Relaxed structures: F-43m BeTe(110) on I4/mmm Ba2ZnN2(001)

3 cells of BeTe(110) on 4 of Ba2ZnN2(001), with [001] along [1-10]; the film is strained by +3.9% and −2.1% in the plane and −0.8% along its normal. The learned potential PET-MAD placed the film on the substrate, for up to three pairs of terminations. DFT then relaxed up to 6 Å on each side of the interface, with the rest of the substrate held and the rest of the film rigid, and the same atoms of each slab alone.

The interface (32 Ba, 30 Be, 32 N, 30 Te and 16 Zn atoms), relaxed in r2SCAN+rVV10:
140
Lattice="4.1458 4.1458 0 -8.2916 8.2916 0 0 0 60.48" pbc="T T F"
Ba -4.135 4.144 7.795
Ba 0.011 4.144 7.795
Ba -8.281 8.29 7.795
Ba -4.135 8.29 7.795
N -2.063 2.071 8.182
N -6.208 6.216 8.182
N -2.063 6.216 8.182
N -6.208 10.362 8.182
Zn -2.07 2.073 9.988
Zn -6.216 6.219 9.988
Zn -2.07 6.219 9.988
Zn -6.216 10.364 9.988
N -2.077 2.079 11.805
N 2.069 2.079 11.805
N -6.223 6.224 11.805
N -2.077 6.224 11.805
Ba -0.003 4.145 11.946
Ba 4.143 4.145 11.946
Ba -4.149 8.291 11.946
Ba -0.003 8.291 11.946
Ba -2.073 2.073 14.38
Ba 2.073 2.073 14.38
Ba -6.219 6.219 14.38
Ba -2.073 6.219 14.38
N 0 0 14.561
N -4.146 4.146 14.561
N 0 4.146 14.561
N -4.146 8.291 14.561
Zn 0 0 16.385
Zn -4.146 4.146 16.385
Zn 0 4.146 16.385
Zn -4.146 8.291 16.385
N 0 0 18.21
N -4.146 4.146 18.21
N 0 4.146 18.21
N -4.146 8.291 18.21
Ba -2.073 2.073 18.391
Ba 2.073 2.073 18.391
Ba -6.219 6.219 18.391
Ba -2.073 6.219 18.391
Ba 0 0 20.837
Ba -4.146 4.146 20.837
Ba 0 4.146 20.837
Ba -4.146 8.292 20.837
N -2.073 2.073 21.018
N 2.073 2.073 21.018
N -6.219 6.219 21.018
N -2.073 6.219 21.018
Zn -2.073 2.073 22.842
Zn 2.073 2.073 22.842
Zn -6.219 6.219 22.842
Zn -2.073 6.219 22.842
N -2.073 2.073 24.667
N 2.073 2.073 24.667
N -6.219 6.219 24.667
N -2.073 6.219 24.667
Ba 0 0 24.848
Ba -4.146 4.146 24.848
Ba 0 4.146 24.848
Ba -4.146 8.291 24.848
Ba -2.066 2.104 27.33
Ba 2.076 2.105 27.32
Ba -2.065 6.246 27.303
Ba -6.213 6.252 27.326
N 0.004 4.064 27.438
N -4.144 8.21 27.424
N 0.002 8.195 27.406
N -4.147 12.349 27.428
Zn 0.014 0.151 29.237
Zn -4.128 4.301 29.21
Zn 0.034 4.306 29.248
Zn -4.123 8.458 29.23
N -4.127 4.751 30.947
N 0.049 0.596 30.981
N 0.077 4.754 30.991
N -4.08 8.876 30.978
Ba -2.04 6.425 31.347
Ba 2.105 2.224 31.462
Ba -2.003 2.26 31.508
Ba -6.168 6.408 31.473
Te 0.195 2.781 34.686
Te -2.563 5.519 34.737
Te -5.313 8.307 34.663
Be -0.361 4.968 35.347
Be -3.139 7.721 35.35
Be -5.923 10.467 35.374
Be -0.751 1.8 36.74
Be -6.285 7.352 36.724
Be -3.542 4.557 36.767
Te 0.968 6.287 36.791
Te -1.811 9.063 36.781
Te -4.571 11.813 36.778
Te 0.253 2.814 38.742
Te -2.516 5.582 38.746
Te -5.28 8.345 38.738
Be -0.097 5.23 38.763
Be -2.863 8.003 38.758
Be -5.619 10.764 38.758
Be -0.777 1.789 40.724
Be -3.541 4.553 40.724
Te 0.945 6.275 40.723
Be -6.305 7.317 40.724
Te -1.819 9.039 40.723
Te -4.583 11.803 40.723
Te 0.254 2.821 42.703
Be -0.086 5.244 42.704
Te -2.51 5.585 42.703
Be -2.85 8.008 42.704
Te -5.274 8.348 42.703
Be -5.614 10.771 42.704
Be -0.777 1.789 44.684
Be -3.541 4.553 44.684
Te 0.945 6.275 44.683
Be -6.305 7.317 44.684
Te -1.819 9.039 44.683
Te -4.583 11.803 44.683
Te 0.254 2.821 46.663
Be -0.086 5.244 46.664
Te -2.51 5.585 46.663
Be -2.85 8.008 46.664
Te -5.274 8.348 46.663
Be -5.614 10.771 46.664
Be -0.785 1.785 48.621
Be -3.549 4.549 48.621
Te 0.937 6.27 48.636
Be -6.312 7.313 48.621
Te -1.826 9.034 48.636
Te -4.59 11.798 48.636
Te 0.257 2.829 50.598
Te -2.507 5.593 50.598
Te -5.271 8.357 50.598
Be -0.084 5.253 50.659
Be -2.848 8.017 50.659
Be -5.612 10.781 50.659
Be -1.071 1.499 52.067
Be -3.835 4.262 52.067
Be -6.599 7.026 52.067
Te 0.877 6.211 52.699
Te -1.887 8.975 52.699
Te -4.65 11.739 52.699

The strained slab of F-43m BeTe(110) alone (30 Be and 30 Te atoms), relaxed in r2SCAN+rVV10:
60
Lattice="4.1458 4.1458 0 -8.2916 8.2916 0 0 0 32" pbc="T T F"
Te 0.184 2.75 6.993
Te -2.58 5.513 6.994
Te -5.344 8.277 6.995
Be -0.382 4.948 7.628
Be -3.146 7.712 7.629
Be -5.909 10.476 7.629
Be -0.779 1.791 9.033
Be -3.543 4.554 9.033
Be -6.307 7.318 9.034
Te 0.945 6.276 9.097
Te -1.819 9.04 9.098
Te -4.584 11.805 9.098
Te 0.243 2.807 11.056
Be -0.096 5.233 11.073
Te -2.521 5.57 11.056
Be -2.86 7.997 11.073
Te -5.285 8.336 11.056
Be -5.624 10.761 11.073
Be -0.78 1.782 13.032
Be -3.544 4.545 13.032
Te 0.942 6.268 13.031
Be -6.308 7.309 13.032
Te -1.822 9.032 13.031
Te -4.586 11.796 13.031
Te 0.251 2.813 15.011
Be -0.089 5.236 15.012
Te -2.513 5.577 15.011
Be -2.853 8 15.012
Te -5.277 8.341 15.011
Be -5.617 10.764 15.012
Be -0.78 1.782 16.991
Be -3.544 4.545 16.991
Te 0.942 6.268 16.991
Be -6.308 7.309 16.991
Te -1.822 9.032 16.991
Te -4.586 11.796 16.991
Te 0.251 2.813 18.971
Be -0.089 5.236 18.971
Te -2.513 5.577 18.971
Be -2.853 8 18.971
Te -5.277 8.341 18.971
Be -5.617 10.764 18.971
Be -0.788 1.778 20.929
Be -3.552 4.542 20.929
Te 0.934 6.263 20.944
Be -6.315 7.306 20.929
Te -1.829 9.027 20.944
Te -4.593 11.791 20.944
Te 0.254 2.822 22.905
Te -2.51 5.586 22.905
Te -5.274 8.35 22.905
Be -0.087 5.246 22.967
Be -2.851 8.01 22.967
Be -5.615 10.774 22.967
Be -1.074 1.491 24.375
Be -3.838 4.255 24.375
Be -6.602 7.019 24.375
Te 0.874 6.204 25.007
Te -1.89 8.967 25.007
Te -4.653 11.731 25.007
